Relaxed structures from a DFT study of Zr on Hf's site in HfO2 (Pca21)

They can include metastable forms and reference structures, such as a clean host or a free molecule. Learned potentials proposed many of the starting structures, and made any amorphous part.

A periodic cell (Hf47O96Zr), relaxed in HSE06:
144
Lattice="-5.245 -10.0681 5.0615 -5.245 5.0341 -10.1229 5.245 -5.0341 -10.1229" pbc="T T T"
Hf -0.169 -1.176 -17.709
O -1.407 -4.845 -16.448
O -1.408 0.188 -16.447
O -0.705 -2.171 -15.9
Hf -2.45 -6.208 -15.179
Hf 0.17 -3.86 -15.18
Hf -2.452 -1.175 -15.179
O -3.837 -5.223 -13.918
O -1.214 -4.846 -13.917
O -3.837 -0.188 -13.917
O -1.215 0.188 -13.917
O -4.536 -7.896 -13.362
O -1.916 -7.206 -13.371
O -4.54 -2.864 -13.371
O 0.705 -2.863 -13.371
O -1.918 -2.171 -13.369
Hf -2.793 -8.894 -12.647
Hf -5.416 -6.208 -12.647
Hf -0.171 -6.209 -12.648
Hf -2.793 -3.86 -12.648
Hf 2.45 -3.86 -12.65
Hf -0.171 -1.175 -12.648
Hf -2.793 1.175 -12.648
O -4.031 -10.257 -11.384
O -1.407 -9.881 -11.387
O -4.031 -5.222 -11.386
O 1.212 -5.222 -11.386
O 3.83 -4.853 -11.39
O -1.409 -4.846 -11.387
O -4.03 -0.189 -11.387
O -1.408 0.188 -11.386
O -3.326 -7.899 -10.836
O -5.95 -7.205 -10.84
O -0.705 -7.205 -10.84
O -3.327 -2.863 -10.84
O 1.919 -2.863 -10.84
O -5.95 -2.172 -10.84
O -0.704 -2.171 -10.84
O -3.327 2.171 -10.839
Hf -2.453 -11.243 -10.117
Hf -5.075 -8.893 -10.117
Hf 0.17 -8.894 -10.119
Hf -2.452 -6.209 -10.117
Hf 2.792 -6.211 -10.117
Hf -5.075 -3.86 -10.117
Hf 0.17 -3.86 -10.118
Hf -2.452 -1.175 -10.118
Hf -5.075 1.174 -10.117
O -3.837 -10.257 -8.855
O -1.215 -9.879 -8.857
O -3.837 -5.222 -8.856
O 1.407 -5.223 -8.856
O 4.028 -4.853 -8.853
O -6.46 -4.846 -8.856
O -1.214 -4.846 -8.856
O -3.836 -0.189 -8.856
O -6.459 0.187 -8.856
O -1.214 0.187 -8.856
O -1.917 -12.239 -8.308
O -4.541 -7.897 -8.308
O 0.705 -7.897 -8.31
O -7.163 -7.205 -8.309
O -1.918 -7.204 -8.308
O 3.328 -7.209 -8.308
O -4.539 -2.863 -8.31
O 0.706 -2.863 -8.31
O -7.161 -2.172 -8.31
O -1.917 -2.172 -8.309
O -4.54 2.17 -8.309
Hf -0.17 -11.24 -7.591
Hf -2.794 -8.893 -7.587
Hf 2.452 -8.894 -7.587
Hf -5.416 -6.209 -7.586
Hf -0.17 -6.209 -7.587
Hf -8.037 -3.859 -7.587
Hf -2.793 -3.86 -7.587
Hf 2.452 -3.86 -7.586
Hf -5.415 -1.175 -7.587
Hf -0.17 -1.175 -7.587
Hf -2.793 1.174 -7.587
O -4.031 -10.256 -6.324
O 1.214 -10.256 -6.326
O -1.408 -9.878 -6.326
O -9.273 -5.224 -6.326
O -4.03 -5.222 -6.325
O 1.215 -5.223 -6.325
O -6.652 -4.845 -6.325
O -1.407 -4.846 -6.325
O -4.03 -0.189 -6.325
O -1.407 0.188 -6.325
O -0.703 -12.234 -5.782
O -3.328 -7.897 -5.778
O 1.917 -7.897 -5.778
O -5.95 -7.205 -5.778
O -0.704 -7.205 -5.778
O -8.567 -2.86 -5.781
O -3.327 -2.864 -5.778
O 1.917 -2.863 -5.779
O -5.948 -2.17 -5.778
O -0.705 -2.171 -5.779
O -3.327 2.171 -5.778
Zr 0.164 -13.923 -5.058
Hf -2.454 -11.24 -5.057
Hf -5.076 -8.893 -5.056
Hf 0.17 -8.894 -5.057
Hf -7.698 -6.208 -5.055
Hf -2.452 -6.209 -5.056
Hf -5.075 -3.859 -5.056
Hf 0.17 -3.86 -5.056
Hf -2.452 -1.175 -5.057
O -3.837 -10.257 -3.794
O -1.215 -9.881 -3.795
O -9.079 -5.226 -3.789
O -3.837 -5.223 -3.795
O -6.459 -4.847 -3.795
O -1.214 -4.847 -3.795
O -3.838 -0.189 -3.795
O -1.215 0.188 -3.795
O -1.914 -12.243 -3.252
O -4.54 -7.898 -3.247
O -7.161 -7.207 -3.247
O -1.917 -7.205 -3.247
O -4.539 -2.863 -3.248
O 0.705 -2.863 -3.248
O -1.917 -2.173 -3.249
Hf -2.793 -8.893 -2.525
Hf -5.415 -6.209 -2.525
Hf -0.17 -6.209 -2.526
Hf -2.793 -3.86 -2.526
Hf -0.172 -1.176 -2.525
O -4.03 -10.257 -1.264
O -1.408 -9.88 -1.264
O -4.03 -5.223 -1.264
O -1.408 -4.846 -1.264
O -3.327 -7.898 -0.716
O -5.95 -7.205 -0.716
O -3.328 -2.864 -0.718
O -0.705 -2.172 -0.717
Hf -2.453 -11.243 0.006
Hf -5.075 -8.894 0.005
Hf -2.451 -6.209 0.005
O -3.838 -10.256 1.267
O -3.837 -5.223 1.266
O -4.54 -7.897 1.814

A periodic cell (Hf47O96Zr, charge -1, net moment 1 μB), relaxed in HSE06:
144
Lattice="-5.245 -10.0681 5.0615 -5.245 5.0341 -10.1229 5.245 -5.0341 -10.1229" pbc="T T T"
Hf -0.172 -1.162 -17.72
O -1.405 -4.842 -16.443
O -1.405 0.193 -16.445
O -0.705 -2.166 -15.896
Hf -2.447 -6.203 -15.169
Hf 0.171 -3.857 -15.181
Hf -2.45 -1.171 -15.177
O -3.832 -5.212 -13.916
O -1.21 -4.841 -13.912
O -3.836 -0.186 -13.912
O -1.215 0.188 -13.916
O -1.905 -7.203 -13.363
O -4.542 -2.862 -13.365
O 0.703 -2.865 -13.37
O -1.92 -2.17 -13.367
O -4.509 -7.871 -13.344
Hf -2.807 -8.888 -12.651
Hf -0.17 -1.175 -12.65
Hf -5.415 -6.219 -12.649
Hf -0.167 -6.211 -12.647
Hf -2.796 -3.858 -12.643
Hf 2.455 -3.862 -12.65
Hf -2.798 1.178 -12.634
O -4.035 -10.256 -11.378
O -1.409 -9.873 -11.385
O -4.034 -5.224 -11.383
O 1.203 -5.219 -11.384
O 3.803 -4.9 -11.407
O -1.413 -4.845 -11.384
O -4.036 -0.206 -11.384
O -1.402 0.177 -11.391
O -3.323 -7.903 -10.819
O -5.954 -7.2 -10.831
O -0.704 -7.199 -10.831
O -3.328 -2.869 -10.832
O 1.917 -2.87 -10.837
O -5.952 -2.178 -10.837
O -0.705 -2.174 -10.841
O -3.297 2.109 -10.792
Hf -2.454 -11.238 -10.123
Hf -5.078 -8.889 -10.114
Hf 0.171 -8.894 -10.117
Hf -2.454 -6.208 -10.117
Hf 2.79 -6.215 -10.109
Hf -5.087 -3.867 -10.113
Hf 0.168 -3.861 -10.119
Hf -2.455 -1.176 -10.119
Hf -5.075 1.168 -10.11
O -3.839 -10.256 -8.855
O -1.217 -9.879 -8.856
O -3.84 -5.225 -8.855
O 1.39 -5.229 -8.855
O -6.468 -4.86 -8.862
O 3.99 -4.865 -8.854
O -1.222 -4.842 -8.855
O -1.215 0.185 -8.863
O -3.837 -0.203 -8.849
O -6.455 0.177 -8.848
O -1.922 -12.237 -8.313
O -4.546 -7.895 -8.304
O 0.702 -7.889 -8.304
O -7.169 -7.206 -8.301
O -1.92 -7.198 -8.301
O 3.33 -7.218 -8.305
O -4.538 -2.872 -8.304
O 0.706 -2.866 -8.309
O -7.152 -2.187 -8.304
O -1.914 -2.173 -8.31
O -4.548 2.163 -8.295
Hf -0.179 -11.243 -7.583
Hf -2.797 -8.888 -7.589
Hf 2.454 -8.894 -7.582
Hf -5.423 -6.196 -7.588
Hf -0.169 -6.203 -7.585
Hf -2.791 -3.861 -7.588
Hf 2.457 -3.866 -7.596
Hf -5.418 -1.186 -7.582
Hf -0.168 -1.175 -7.592
Hf -2.798 1.173 -7.589
Hf -8.104 -3.854 -7.54
O -4.027 -10.258 -6.33
O 1.215 -10.256 -6.324
O -1.408 -9.844 -6.326
O -9.178 -5.381 -6.3
O -4.017 -5.227 -6.325
O 1.22 -5.22 -6.322
O -6.62 -4.829 -6.325
O -1.401 -4.837 -6.322
O -4.028 -0.187 -6.322
O -1.408 0.185 -6.336
O -0.725 -12.198 -5.796
O -3.325 -7.896 -5.777
O 1.918 -7.895 -5.771
O -5.945 -7.211 -5.786
O -0.697 -7.193 -5.771
O -8.528 -2.857 -5.778
O -3.321 -2.862 -5.781
O 1.922 -2.862 -5.773
O -5.928 -2.154 -5.758
O -0.699 -2.167 -5.779
O -3.328 2.17 -5.774
Zr 0.19 -13.954 -5.106
Hf -2.439 -11.245 -5.066
Hf -5.073 -8.897 -5.061
Hf 0.17 -8.892 -5.057
Hf -7.683 -6.217 -5.054
Hf -2.447 -6.206 -5.058
Hf -5.073 -3.861 -5.06
Hf -2.447 -1.173 -5.056
Hf 0.179 -3.851 -5.047
O -3.841 -10.259 -3.799
O -1.212 -9.881 -3.797
O -9.077 -5.24 -3.772
O -3.831 -5.219 -3.795
O -6.457 -4.848 -3.794
O -1.211 -4.845 -3.79
O -3.835 -0.191 -3.792
O -1.219 0.21 -3.805
O -4.54 -7.895 -3.261
O -1.915 -7.21 -3.258
O -1.909 -2.175 -3.258
O -1.918 -12.24 -3.249
O -7.157 -7.213 -3.232
O -4.535 -2.864 -3.243
O 0.707 -2.859 -3.235
Hf -2.791 -8.899 -2.539
Hf -5.416 -6.208 -2.526
Hf -0.177 -6.211 -2.52
Hf -2.788 -3.858 -2.521
Hf -0.169 -1.148 -2.519
O -4.027 -10.26 -1.269
O -1.414 -9.877 -1.264
O -4.038 -5.224 -1.262
O -1.42 -4.862 -1.255
O -3.327 -7.893 -0.761
O -5.963 -7.202 -0.734
O -3.334 -2.864 -0.722
O -0.706 -2.192 -0.712
Hf -2.457 -11.233 0.015
Hf -5.072 -8.881 -0.014
Hf -2.464 -6.229 0.026
O -3.868 -10.24 1.266
O -3.827 -5.189 1.264
O -4.504 -7.805 1.695

A periodic cell (Hf47O96Zr), relaxed in DD-r2SCAN (21.2% exact exchange):
144
Lattice="-5.2256 -10.0338 5.043 -5.2256 5.0169 -10.086 5.2256 -5.0169 -10.086" pbc="T T T"
Hf -0.168 -1.17 -17.644
O -1.395 -4.822 -16.39
O -1.395 0.194 -16.388
O -0.696 -2.156 -15.83
Hf -2.442 -6.184 -15.124
Hf 0.169 -3.849 -15.125
Hf -2.444 -1.169 -15.124
O -3.832 -5.21 -13.868
O -1.218 -4.823 -13.868
O -3.831 -0.193 -13.868
O -1.218 0.194 -13.867
O -4.525 -7.876 -13.298
O -1.916 -7.173 -13.311
O -4.53 -2.861 -13.31
O 0.695 -2.86 -13.311
O -1.918 -2.156 -13.309
Hf -2.782 -8.865 -12.601
Hf -5.396 -6.183 -12.602
Hf -0.17 -6.186 -12.603
Hf -2.783 -3.848 -12.603
Hf 2.441 -3.848 -12.605
Hf -0.17 -1.168 -12.603
Hf -2.783 1.169 -12.602
O 3.822 -4.831 -11.351
O -4.008 -10.227 -11.344
O -1.394 -9.841 -11.346
O -4.008 -5.21 -11.346
O 1.215 -5.209 -11.346
O -1.396 -4.823 -11.346
O -4.008 -0.194 -11.346
O -1.395 0.194 -11.346
O -3.307 -7.879 -10.783
O -5.923 -7.172 -10.788
O -0.696 -7.173 -10.789
O -3.309 -2.861 -10.788
O 1.918 -2.86 -10.789
O -5.922 -2.156 -10.79
O -0.696 -2.156 -10.789
O -3.309 2.155 -10.787
Hf -2.445 -11.202 -10.081
Hf -5.058 -8.865 -10.081
Hf 0.168 -8.865 -10.083
Hf -2.444 -6.185 -10.081
Hf 2.78 -6.188 -10.08
Hf -5.057 -3.848 -10.081
Hf 0.168 -3.848 -10.082
Hf -2.444 -1.169 -10.082
Hf -5.057 1.169 -10.081
O -3.832 -10.227 -8.824
O -1.219 -9.839 -8.826
O -3.831 -5.21 -8.825
O 1.394 -5.211 -8.825
O -6.444 -4.824 -8.825
O -1.218 -4.823 -8.825
O 4.003 -4.832 -8.82
O -3.83 -0.194 -8.825
O -6.444 0.192 -8.825
O -1.218 0.193 -8.825
O -1.917 -12.189 -8.267
O -4.531 -7.877 -8.266
O 0.696 -7.878 -8.268
O -7.143 -7.173 -8.266
O -1.917 -7.171 -8.265
O 3.309 -7.177 -8.267
O -4.529 -2.861 -8.268
O 0.697 -2.86 -8.268
O -7.142 -2.156 -8.269
O -1.917 -2.156 -8.267
O -4.53 2.155 -8.266
Hf -0.169 -11.198 -7.565
Hf -2.784 -8.864 -7.561
Hf 2.443 -8.866 -7.56
Hf -5.395 -6.185 -7.56
Hf -0.169 -6.186 -7.56
Hf -8.007 -3.848 -7.561
Hf -2.782 -3.848 -7.56
Hf 2.443 -3.849 -7.56
Hf -5.394 -1.169 -7.56
Hf -0.169 -1.169 -7.56
Hf -2.782 1.168 -7.56
O -4.009 -10.226 -6.303
O 1.217 -10.227 -6.304
O -1.396 -9.837 -6.305
O -9.23 -5.214 -6.305
O -4.008 -5.21 -6.303
O 1.218 -5.21 -6.303
O -6.62 -4.822 -6.303
O -1.395 -4.823 -6.304
O -4.007 -0.193 -6.304
O -1.395 0.194 -6.303
O -0.696 -12.18 -5.751
O -3.31 -7.877 -5.745
O 1.916 -7.878 -5.745
O -5.922 -7.172 -5.745
O -0.696 -7.172 -5.745
O -8.528 -2.857 -5.749
O -3.309 -2.861 -5.746
O 1.916 -2.86 -5.746
O -5.919 -2.154 -5.745
O -0.696 -2.156 -5.746
O -3.309 2.156 -5.745
Zr 0.162 -13.877 -5.041
Hf -2.447 -11.199 -5.04
Hf -5.058 -8.864 -5.038
Hf 0.168 -8.865 -5.039
Hf -7.67 -6.185 -5.038
Hf -2.444 -6.185 -5.039
Hf -5.057 -3.848 -5.038
Hf 0.168 -3.848 -5.039
Hf -2.444 -1.169 -5.039
O -3.831 -10.227 -3.781
O -1.219 -9.84 -3.782
O -9.053 -5.215 -3.776
O -3.831 -5.21 -3.782
O -6.443 -4.824 -3.782
O -1.218 -4.824 -3.782
O -3.832 -0.194 -3.782
O -1.219 0.193 -3.782
O -1.913 -12.195 -3.23
O -4.53 -7.878 -3.224
O -7.141 -7.175 -3.224
O -1.917 -7.173 -3.224
O -4.529 -2.861 -3.224
O 0.696 -2.861 -3.224
O -1.916 -2.158 -3.226
Hf -2.783 -8.864 -2.516
Hf -5.395 -6.186 -2.517
Hf -0.169 -6.185 -2.517
Hf -2.782 -3.849 -2.518
Hf -0.171 -1.17 -2.517
O -4.008 -10.227 -1.26
O -1.396 -9.84 -1.26
O -4.008 -5.211 -1.261
O -1.395 -4.823 -1.261
O -3.309 -7.878 -0.702
O -5.922 -7.172 -0.701
O -3.31 -2.862 -0.704
O -0.696 -2.156 -0.702
Hf -2.445 -11.202 0.005
Hf -5.058 -8.865 0.005
Hf -2.443 -6.185 0.004
O -3.832 -10.227 1.261
O -3.831 -5.21 1.26
O -4.531 -7.878 1.821

A periodic cell (Hf47O96Zr, charge -1, net moment 1 μB), relaxed in DD-r2SCAN (21.2% exact exchange):
144
Lattice="-5.2256 -10.0338 5.043 -5.2256 5.0169 -10.086 5.2256 -5.0169 -10.086" pbc="T T T"
Hf -0.171 -1.156 -17.657
O -1.393 -4.819 -16.385
O -1.392 0.199 -16.387
O -0.696 -2.151 -15.827
Hf -2.438 -6.18 -15.116
Hf 0.17 -3.845 -15.127
Hf -2.442 -1.164 -15.123
O -3.826 -5.199 -13.868
O -1.213 -4.817 -13.862
O -3.829 -0.191 -13.864
O -1.218 0.194 -13.866
O -4.494 -7.847 -13.275
O -1.904 -7.17 -13.304
O -4.531 -2.859 -13.305
O 0.693 -2.862 -13.311
O -1.92 -2.154 -13.307
Hf -2.794 -8.86 -12.605
Hf -5.395 -6.193 -12.604
Hf -0.167 -6.187 -12.603
Hf 2.446 -3.85 -12.605
Hf -2.785 -3.846 -12.599
Hf -0.168 -1.168 -12.606
Hf -2.786 1.173 -12.59
O 3.789 -4.883 -11.371
O -1.39 0.184 -11.351
O -4.012 -10.226 -11.339
O -1.395 -9.834 -11.346
O -4.011 -5.211 -11.344
O 1.203 -5.206 -11.344
O -1.401 -4.823 -11.345
O -4.013 -0.209 -11.345
O -3.302 -7.885 -10.764
O -5.925 -7.165 -10.779
O -0.695 -7.167 -10.78
O -3.31 -2.865 -10.781
O 1.916 -2.866 -10.786
O -5.924 -2.162 -10.787
O -0.697 -2.158 -10.791
O -3.28 2.097 -10.742
Hf -2.445 -11.198 -10.087
Hf -5.059 -8.86 -10.079
Hf 0.169 -8.865 -10.082
Hf -2.446 -6.184 -10.081
Hf 2.776 -6.192 -10.074
Hf -5.069 -3.854 -10.077
Hf 0.166 -3.849 -10.084
Hf -2.446 -1.169 -10.083
Hf -5.057 1.162 -10.074
O -3.833 -10.227 -8.825
O -1.22 -9.839 -8.826
O -3.835 -5.212 -8.824
O 1.374 -5.217 -8.825
O -6.453 -4.833 -8.829
O -1.226 -4.819 -8.824
O 3.961 -4.846 -8.822
O -3.831 -0.207 -8.819
O -6.439 0.182 -8.818
O -1.218 0.191 -8.832
O -1.921 -12.189 -8.273
O -4.536 -7.875 -8.262
O 0.693 -7.87 -8.263
O -7.15 -7.172 -8.259
O -1.919 -7.164 -8.259
O 3.311 -7.188 -8.264
O -4.527 -2.868 -8.263
O 0.697 -2.863 -8.268
O -7.129 -2.172 -8.266
O -1.914 -2.158 -8.269
O -4.537 2.149 -8.254
Hf -0.177 -11.202 -7.556
Hf -2.786 -8.859 -7.564
Hf 2.445 -8.866 -7.556
Hf -5.402 -6.172 -7.561
Hf -0.169 -6.179 -7.559
Hf 2.448 -3.854 -7.571
Hf -2.781 -3.849 -7.561
Hf -5.396 -1.178 -7.555
Hf -0.167 -1.168 -7.566
Hf -2.787 1.168 -7.563
Hf -8.068 -3.843 -7.518
O -4.005 -10.227 -6.309
O 1.218 -10.224 -6.303
O -1.396 -9.8 -6.306
O -9.138 -5.364 -6.291
O -3.995 -5.214 -6.304
O 1.223 -5.207 -6.302
O -6.589 -4.806 -6.303
O -1.388 -4.814 -6.301
O -4.005 -0.191 -6.301
O -1.395 0.19 -6.315
O -0.719 -12.139 -5.764
O -5.917 -7.177 -5.754
O -8.483 -2.851 -5.752
O -3.307 -7.876 -5.745
O 1.917 -7.874 -5.739
O -0.688 -7.159 -5.738
O -3.302 -2.86 -5.749
O 1.921 -2.859 -5.741
O -0.689 -2.152 -5.747
O -5.897 -2.137 -5.726
O -3.309 2.155 -5.743
Zr 0.185 -13.905 -5.085
Hf -2.432 -11.202 -5.049
Hf -5.055 -8.867 -5.044
Hf 0.168 -8.863 -5.04
Hf -7.657 -6.193 -5.037
Hf -2.439 -6.183 -5.041
Hf -5.055 -3.848 -5.042
Hf 0.177 -3.84 -5.031
Hf -2.439 -1.166 -5.04
O -3.836 -10.229 -3.787
O -1.217 -9.84 -3.785
O -9.049 -5.229 -3.761
O -3.824 -5.207 -3.783
O -6.44 -4.825 -3.782
O -1.214 -4.823 -3.779
O -3.828 -0.196 -3.781
O -1.221 0.214 -3.793
O -1.916 -12.191 -3.228
O -4.53 -7.875 -3.238
O -7.137 -7.181 -3.21
O -1.914 -7.176 -3.235
O -4.525 -2.861 -3.22
O 0.698 -2.857 -3.213
O -1.908 -2.162 -3.238
Hf -2.78 -8.869 -2.531
Hf -5.395 -6.184 -2.518
Hf -0.175 -6.187 -2.513
Hf -2.778 -3.847 -2.514
Hf -0.17 -1.147 -2.511
O -4.005 -10.23 -1.267
O -1.401 -9.837 -1.26
O -4.015 -5.212 -1.259
O -1.406 -4.838 -1.253
O -3.308 -7.873 -0.747
O -5.934 -7.17 -0.72
O -3.316 -2.863 -0.709
O -0.697 -2.177 -0.699
Hf -2.45 -11.193 0.013
Hf -5.054 -8.854 -0.015
Hf -2.455 -6.204 0.023
O -3.86 -10.21 1.257
O -3.82 -5.179 1.258
O -4.492 -7.789 1.702

A periodic cell (Hf47O96Zr), relaxed in r2SCAN:
144
Lattice="-5.2462 -10.0603 5.0588 -5.2462 5.0301 -10.1176 5.2462 -5.0301 -10.1176" pbc="T T T"
Hf -0.17 -1.174 -17.701
O -1.404 -4.833 -16.439
O -1.405 0.196 -16.437
O -0.698 -2.162 -15.879
Hf -2.451 -6.2 -15.174
Hf 0.17 -3.859 -15.175
Hf -2.453 -1.172 -15.174
O -3.842 -5.226 -13.91
O -1.218 -4.834 -13.909
O -3.841 -0.195 -13.909
O -1.219 0.196 -13.908
O -1.925 -7.193 -13.352
O -4.55 -2.868 -13.352
O 0.696 -2.867 -13.352
O -1.927 -2.162 -13.35
O -4.544 -7.895 -13.337
Hf -2.793 -8.889 -12.642
Hf -5.418 -6.199 -12.643
Hf -0.171 -6.202 -12.645
Hf -2.794 -3.858 -12.645
Hf 2.449 -3.858 -12.647
Hf -0.171 -1.171 -12.645
Hf -2.794 1.172 -12.644
O -4.029 -10.256 -11.377
O -1.404 -9.865 -11.38
O -4.029 -5.225 -11.379
O 1.214 -5.225 -11.379
O -1.407 -4.834 -11.38
O 3.831 -4.843 -11.385
O -4.029 -0.196 -11.38
O -1.405 0.196 -11.379
O -3.318 -7.9 -10.816
O -5.944 -7.191 -10.821
O -0.698 -7.192 -10.822
O -3.321 -2.867 -10.822
O 1.928 -2.867 -10.823
O -5.944 -2.163 -10.823
O -0.697 -2.162 -10.822
O -3.32 2.162 -10.82
Hf -2.454 -11.232 -10.115
Hf -5.077 -8.888 -10.115
Hf 0.169 -8.888 -10.117
Hf -2.453 -6.202 -10.115
Hf 2.791 -6.205 -10.114
Hf -5.076 -3.858 -10.115
Hf 0.169 -3.858 -10.115
Hf -2.453 -1.172 -10.115
Hf -5.076 1.172 -10.115
O -1.22 -9.863 -8.852
O -3.842 -5.225 -8.85
O 1.403 -5.226 -8.85
O -6.465 -4.835 -8.851
O -1.218 -4.834 -8.851
O -3.841 -0.196 -8.851
O -6.464 0.194 -8.851
O -1.218 0.195 -8.85
O -3.842 -10.256 -8.849
O 4.022 -4.845 -8.844
O -1.926 -12.222 -8.293
O -4.551 -7.897 -8.292
O 0.697 -7.898 -8.294
O -7.173 -7.192 -8.292
O -1.927 -7.191 -8.291
O 3.321 -7.198 -8.292
O -4.549 -2.867 -8.293
O 0.698 -2.866 -8.294
O -7.171 -2.163 -8.294
O -1.926 -2.163 -8.293
O -4.549 2.161 -8.292
Hf -0.17 -11.227 -7.592
Hf -2.795 -8.886 -7.587
Hf 2.452 -8.889 -7.586
Hf -5.417 -6.201 -7.585
Hf -0.171 -6.202 -7.586
Hf -8.039 -3.858 -7.587
Hf -2.794 -3.858 -7.586
Hf 2.452 -3.859 -7.585
Hf -5.416 -1.172 -7.586
Hf -0.17 -1.172 -7.586
Hf -2.794 1.171 -7.586
O -4.03 -10.255 -6.32
O 1.217 -10.255 -6.322
O -1.406 -9.86 -6.323
O -9.269 -5.231 -6.324
O -4.028 -5.225 -6.321
O 1.218 -5.225 -6.321
O -6.651 -4.833 -6.321
O -1.405 -4.834 -6.321
O -4.028 -0.196 -6.322
O -1.405 0.196 -6.321
O -0.697 -12.21 -5.769
O -3.321 -7.897 -5.763
O 1.925 -7.898 -5.763
O -5.944 -7.192 -5.763
O -0.697 -7.191 -5.762
O -8.558 -2.863 -5.768
O -3.32 -2.868 -5.764
O 1.925 -2.867 -5.764
O -5.94 -2.16 -5.763
O -0.697 -2.162 -5.764
O -3.321 2.163 -5.763
Zr 0.162 -13.913 -5.059
Hf -2.457 -11.227 -5.058
Hf -5.078 -8.887 -5.056
Hf 0.169 -8.888 -5.057
Hf -7.7 -6.201 -5.056
Hf -2.453 -6.202 -5.057
Hf -5.077 -3.858 -5.057
Hf 0.169 -3.858 -5.057
Hf -2.453 -1.172 -5.057
O -3.841 -10.255 -3.791
O -1.22 -9.864 -3.792
O -9.083 -5.231 -3.785
O -3.841 -5.226 -3.792
O -6.463 -4.835 -3.792
O -1.218 -4.835 -3.792
O -3.842 -0.196 -3.792
O -1.219 0.196 -3.792
O -1.921 -12.228 -3.241
O -4.549 -7.898 -3.234
O -7.17 -7.195 -3.233
O -1.926 -7.192 -3.233
O -4.549 -2.867 -3.234
O 0.697 -2.867 -3.234
O -1.925 -2.165 -3.236
Hf -2.795 -8.887 -2.527
Hf -5.417 -6.202 -2.527
Hf -0.17 -6.202 -2.528
Hf -2.794 -3.859 -2.528
Hf -0.172 -1.173 -2.527
O -4.029 -10.255 -1.262
O -1.406 -9.865 -1.262
O -4.028 -5.226 -1.263
O -1.405 -4.834 -1.263
O -3.321 -7.898 -0.703
O -5.943 -7.192 -0.703
O -3.321 -2.869 -0.706
O -0.697 -2.162 -0.704
Hf -2.454 -11.232 0.003
Hf -5.077 -8.888 0.003
Hf -2.452 -6.202 0.001
O -3.842 -10.255 1.266
O -3.842 -5.226 1.265
O -4.55 -7.898 1.827
